Relaxed structures: P4/nmm NdOCl(001) on P-6m2 InSe(0001)

5 cells of NdOCl(001) on 6 of InSe(0001), with [100] along [11-20]; the film is strained by +3.8% and −0.1% in the plane and −2.0% along its normal. The learned potential PET-MAD placed the film on the substrate, for up to three pairs of terminations. DFT then relaxed up to 6 Å on each side of the interface, with the rest of the substrate held and the rest of the film rigid, and the same atoms of each slab alone.

The interface (30 Cl, 48 In, 30 Nd, 30 O and 48 Se atoms), relaxed in r2SCAN+rVV10:
186
Lattice="4.026 0 0 0 20.9196 0 0 0 67.2" pbc="T T F"
Se 0.005 0.007 7.359
Se 2.018 3.493 7.359
Se 0.005 6.98 7.359
Se 2.018 10.467 7.359
Se 0.005 13.953 7.359
Se 2.018 17.44 7.359
In 0.005 2.331 8.63
In 2.018 5.817 8.63
In 0.005 9.304 8.63
In 2.018 12.79 8.63
In 0.005 16.277 8.63
In 2.018 19.764 8.63
In 0 2.324 11.42
In 2.013 5.811 11.42
In 0 9.298 11.42
In 2.013 12.784 11.42
In 0 16.271 11.42
In 2.013 19.757 11.42
Se 0 0 12.688
Se 2.013 3.487 12.688
Se 0 6.973 12.688
Se 2.013 10.46 12.688
Se 0 13.946 12.688
Se 2.013 17.433 12.688
Se 2.013 1.162 15.809
Se 0 4.649 15.809
Se 2.013 8.135 15.809
Se 0 11.622 15.809
Se 2.013 15.109 15.809
Se 0 18.595 15.809
In 0 0 17.077
In 2.013 3.487 17.077
In 0 6.973 17.077
In 2.013 10.46 17.077
In 0 13.946 17.077
In 2.013 17.433 17.077
In 0 0 19.865
In 2.013 3.487 19.865
In 0 6.973 19.865
In 2.013 10.46 19.865
In 0 13.946 19.865
In 2.013 17.433 19.865
Se 2.013 1.162 21.133
Se 0 4.649 21.133
Se 2.013 8.135 21.133
Se 0 11.622 21.133
Se 2.013 15.109 21.133
Se 0 18.595 21.133
Se 0 0 24.255
Se 2.013 3.487 24.255
Se 0 6.973 24.255
Se 2.013 10.46 24.255
Se 0 13.946 24.255
Se 2.013 17.433 24.255
In 0 2.324 25.523
In 2.013 5.811 25.523
In 0 9.298 25.523
In 2.013 12.784 25.523
In 0 16.271 25.523
In 2.013 19.757 25.523
In 0 2.324 28.31
In 2.013 5.811 28.31
In 0 9.298 28.31
In 2.013 12.784 28.31
In 0 16.271 28.31
In 2.013 19.757 28.31
Se 0 0 29.578
Se 2.013 3.487 29.578
Se 0 6.973 29.578
Se 2.013 10.46 29.578
Se 0 13.946 29.578
Se 2.013 17.433 29.578
Se 2.013 1.162 32.7
Se 0 4.649 32.7
Se 2.013 8.135 32.7
Se 0 11.622 32.7
Se 2.013 15.109 32.7
Se 0 18.595 32.7
In 2.016 10.462 33.943
In 4.023 13.945 33.942
In 4.024 0 33.976
In 2.015 3.49 33.977
In 4.023 6.975 33.957
In 2.016 17.433 33.965
In 3.998 6.989 36.734
In 2.036 10.475 36.703
In 3.997 13.932 36.703
In 2.027 3.502 36.78
In 2.027 17.422 36.753
In 4.012 20.91 36.78
Se 1.993 1.169 38.044
Se 0.02 4.685 38.037
Se 1.978 8.166 37.971
Se 0.032 11.617 37.963
Se 1.976 15.074 37.968
Se 0.022 18.569 38.036
Cl 2.8 3.252 41.194
Cl 2.938 7.406 41.23
Cl 2.723 11.641 41.221
Cl 2.933 15.878 41.227
Cl 2.809 20.028 41.192
Nd 0.827 1.181 42.573
Nd 0.832 5.356 42.585
Nd 0.827 9.545 42.599
Nd 0.826 13.738 42.598
Nd 0.831 17.926 42.583
O 2.838 1.181 43.744
O 0.823 3.268 43.721
O 0.842 7.452 43.731
O 0.811 11.642 43.733
O 0.841 15.83 43.73
O 0.824 20.014 43.72
O 2.845 5.355 43.753
O 2.839 9.546 43.753
O 2.839 13.737 43.752
O 2.845 17.927 43.752
Nd 2.838 3.265 44.884
Nd 2.85 7.446 44.889
Nd 2.83 11.642 44.892
Nd 2.849 15.837 44.888
Nd 2.839 20.016 44.884
Cl 0.828 1.181 46.201
Cl 0.828 5.365 46.201
Cl 0.828 9.549 46.201
Cl 0.828 13.733 46.201
Cl 0.828 17.917 46.201
Cl 2.841 3.273 47.912
Cl 2.841 7.457 47.912
Cl 2.841 11.641 47.912
Cl 2.841 15.825 47.912
Cl 2.841 20.009 47.912
Nd 0.828 1.182 49.224
Nd 0.828 5.365 49.224
Nd 0.828 9.549 49.224
Nd 0.828 13.733 49.224
Nd 0.828 17.917 49.224
O 2.841 1.181 50.387
O 0.828 3.273 50.358
O 2.841 5.365 50.387
O 0.828 7.457 50.358
O 2.841 9.549 50.387
O 0.828 11.641 50.358
O 2.841 13.733 50.387
O 0.828 15.825 50.358
O 2.841 17.917 50.387
O 0.828 20.009 50.358
Nd 2.841 3.273 51.52
Nd 2.841 7.457 51.52
Nd 2.841 11.641 51.52
Nd 2.841 15.825 51.52
Nd 2.841 20.009 51.52
Cl 0.828 1.181 52.833
Cl 0.828 5.365 52.833
Cl 0.828 9.549 52.833
Cl 0.828 13.733 52.833
Cl 0.828 17.917 52.833
Cl 2.841 3.273 54.544
Cl 2.841 7.457 54.544
Cl 2.841 11.641 54.544
Cl 2.841 15.825 54.544
Cl 2.841 20.009 54.544
Nd 0.83 1.183 55.919
Nd 0.83 5.367 55.919
Nd 0.83 9.551 55.919
Nd 0.83 13.735 55.919
Nd 0.83 17.919 55.919
O 2.845 1.183 57.132
O 0.832 3.274 57.118
O 2.845 5.366 57.132
O 0.832 7.458 57.118
O 2.845 9.55 57.132
O 0.832 11.642 57.118
O 2.845 13.734 57.132
O 0.832 15.825 57.118
O 2.845 17.918 57.132
O 0.832 20.009 57.118
Nd 2.843 3.272 58.336
Nd 2.843 7.456 58.336
Nd 2.843 11.64 58.336
Nd 2.843 15.824 58.336
Nd 2.843 20.008 58.336
Cl 0.826 1.182 59.75
Cl 0.826 5.366 59.75
Cl 0.826 9.55 59.75
Cl 0.826 13.734 59.75
Cl 0.826 17.918 59.75

The strained slab of P4/nmm NdOCl(001) alone (30 Cl, 30 Nd and 30 O atoms), relaxed in r2SCAN+rVV10:
90
Lattice="4.026 0 0 0 20.9196 0 0 0 32" pbc="T T F"
Cl 2.831 3.273 6.801
Cl 2.831 7.457 6.801
Cl 2.831 11.641 6.801
Cl 2.831 15.825 6.801
Cl 2.831 20.009 6.801
Nd 0.819 1.181 8.204
Nd 0.819 5.365 8.204
Nd 0.819 9.549 8.204
Nd 0.819 13.733 8.204
Nd 0.819 17.917 8.204
O 0.819 3.273 9.343
O 0.819 7.457 9.343
O 0.819 11.641 9.343
O 0.819 15.825 9.343
O 0.819 20.009 9.343
O 2.832 1.181 9.368
O 2.832 5.365 9.368
O 2.832 9.549 9.368
O 2.832 13.733 9.368
O 2.832 17.917 9.368
Nd 2.832 3.273 10.506
Nd 2.832 7.457 10.506
Nd 2.832 11.641 10.506
Nd 2.832 15.825 10.506
Nd 2.832 20.009 10.506
Cl 0.818 1.181 11.828
Cl 0.818 5.365 11.828
Cl 0.818 9.549 11.828
Cl 0.818 13.733 11.828
Cl 0.818 17.917 11.828
Cl 2.831 3.273 13.539
Cl 2.831 7.457 13.539
Cl 2.831 11.641 13.539
Cl 2.831 15.825 13.539
Cl 2.831 20.009 13.539
Nd 0.818 1.181 14.851
Nd 0.818 5.365 14.851
Nd 0.818 9.549 14.851
Nd 0.818 13.733 14.851
Nd 0.818 17.917 14.851
O 2.831 1.181 16.014
O 0.818 3.273 15.985
O 2.831 5.365 16.014
O 0.818 7.457 15.985
O 2.831 9.549 16.014
O 0.818 11.641 15.985
O 2.831 13.733 16.014
O 0.818 15.825 15.985
O 2.831 17.917 16.014
O 0.818 20.009 15.985
Nd 2.831 3.273 17.147
Nd 2.831 7.457 17.147
Nd 2.831 11.641 17.147
Nd 2.831 15.825 17.147
Nd 2.831 20.009 17.147
Cl 0.818 1.181 18.46
Cl 0.818 5.365 18.46
Cl 0.818 9.549 18.46
Cl 0.818 13.733 18.46
Cl 0.818 17.917 18.46
Cl 2.831 3.273 20.171
Cl 2.831 7.457 20.171
Cl 2.831 11.641 20.171
Cl 2.831 15.825 20.171
Cl 2.831 20.009 20.171
Nd 0.82 1.183 21.546
Nd 0.82 5.367 21.546
Nd 0.82 9.551 21.546
Nd 0.82 13.735 21.546
Nd 0.82 17.918 21.546
O 0.822 3.273 22.745
O 0.822 7.457 22.745
O 0.822 11.641 22.745
O 0.822 15.825 22.745
O 0.822 20.009 22.745
O 2.836 1.182 22.758
O 2.836 5.366 22.758
O 2.836 9.55 22.758
O 2.836 13.734 22.758
O 2.836 17.918 22.758
Nd 2.834 3.272 23.963
Nd 2.834 7.456 23.963
Nd 2.834 11.64 23.963
Nd 2.834 15.824 23.963
Nd 2.834 20.008 23.963
Cl 0.817 1.182 25.377
Cl 0.817 5.366 25.377
Cl 0.817 9.55 25.377
Cl 0.817 13.733 25.377
Cl 0.817 17.918 25.377
